Relaxed structures from a DFT study of the aqueous cleavage of the Si-Si bond of SiH2(OH)-SiH(SiH3)2 (a cluster model of silicon) by water; 3 further explicit waters

They can include metastable forms and fragments. Learned potentials proposed many of the starting structures.

The reactants' complex (18 H, 5 O and 4 Si atoms, singlet), relaxed in B3LYP-D4 in a continuum of water:
27
pbc="F F F"
O 1.185 1.36 -1.095
Si 1.86 1.765 0.369
Si 0.85 0.592 2.139
Si 0.834 -1.709 1.678
Si -1.347 1.318 2.54
O -2.439 -0.725 -1.042
O -1.406 1.76 -1.359
O 1.704 -1.124 -2.134
O -0.728 -2.323 -2.441
H 2.173 -1.002 -2.973
H 1.764 3.233 0.601
H 3.295 1.398 0.265
H 1.657 0.838 3.37
H 0.366 -2.479 2.862
H 2.193 -2.191 1.314
H -0.086 -1.989 0.547
H -1.806 0.852 3.877
H -1.438 2.802 2.506
H -2.27 0.766 1.516
H -1.822 -1.343 -1.513
H 0.201 1.525 -1.222
H -1.653 2.077 -2.241
H -1.825 0.862 -1.273
H 1.54 -0.21 -1.794
H 0.173 -1.922 -2.34
H -0.654 -3.209 -2.056
H -2.321 -0.923 -0.1

The products' complex (18 H, 5 O and 4 Si atoms, singlet), relaxed in B3LYP-D4 in a continuum of water:
27
pbc="F F F"
O -1.536 1.419 0.064
Si -2.389 0.598 1.201
Si 0.588 -1.058 -1.641
Si 1.043 0.918 -2.824
Si -1.57 -1.862 -2.09
O 0.379 -1.246 2.896
O -1.876 -0.942 1.455
O 0.913 2.333 0.663
O 2.411 0.271 1.764
H -0.628 1.756 0.295
H -2.333 1.346 2.486
H -3.77 0.493 0.688
H 1.567 -2.091 -2.085
H -0.004 1.946 -2.598
H 2.359 1.485 -2.424
H 1.093 0.619 -4.281
H -1.872 -3.068 -1.274
H -1.659 -2.244 -3.527
H -2.608 -0.835 -1.822
H 0.678 -2.168 2.935
H 1.131 -0.749 2.499
H 0.784 -0.853 -0.186
H -1.035 -1.08 1.969
H 1.468 1.626 1.067
H 0.88 3.038 1.327
H 3.103 0.555 2.383
H 2.882 -0.208 1.061

An intermediate (18 H, 5 O and 4 Si atoms, singlet), relaxed in B3LYP-D4 in a continuum of water:
27
pbc="F F F"
O -0.87 1.994 0.638
Si -2.161 1.084 1.138
Si 1.38 -0.887 -1.622
Si 0.837 1.111 -2.741
Si -0.548 -2.105 -2.206
O 0.052 -1.835 2.534
O -1.867 -0.542 1.042
O 1.621 1.917 1.82
O 2.046 -0.599 1.473
H -0.686 2.064 -0.317
H -2.318 1.374 2.571
H -3.341 1.418 0.314
H 2.312 -1.465 -2.671
H -0.27 1.849 -2.046
H 1.971 2.087 -2.768
H 0.367 1.017 -4.16
H -0.454 -3.554 -1.844
H -0.989 -2.086 -3.636
H -1.755 -1.616 -1.458
H 1.282 -1.097 1.945
H -0.704 -1.406 2.066
H -1.869 -0.97 0.165
H -0.084 -1.647 3.476
H 0.714 2.027 1.448
H 1.556 2.189 2.749
H 1.907 0.402 1.657
H 1.871 -0.725 0.435

An intermediate (18 H, 5 O and 4 Si atoms, singlet), relaxed in B3LYP-D4 in a continuum of water:
27
pbc="F F F"
O -2.03 1.069 0.383
Si -1.119 0.719 1.832
Si 0.384 -1.114 1.793
Si 2.68 -0.657 1.963
Si 0.098 -2.187 -0.275
O 0.083 1.91 1.182
O -1.108 1.486 -1.929
O -1.611 -0.561 -3.461
O 1.289 1.713 -1.128
H -2.836 0.533 0.341
H -1.224 1.498 3.116
H -2.272 -0.246 2.256
H 0.043 -2.139 2.83
H 3.148 0.098 0.768
H 2.993 0.174 3.16
H 3.509 -1.892 2.058
H -1.342 -2.445 -0.559
H 0.805 -3.496 -0.358
H 0.619 -1.337 -1.381
H 0.926 1.762 -0.186
H 0.689 2.192 1.882
H -1.526 1.309 -0.989
H -1.285 0.682 -2.521
H -1.733 -0.304 -4.39
H -0.873 -1.192 -3.471
H 1.786 0.882 -1.172
H -0.093 1.547 -1.744
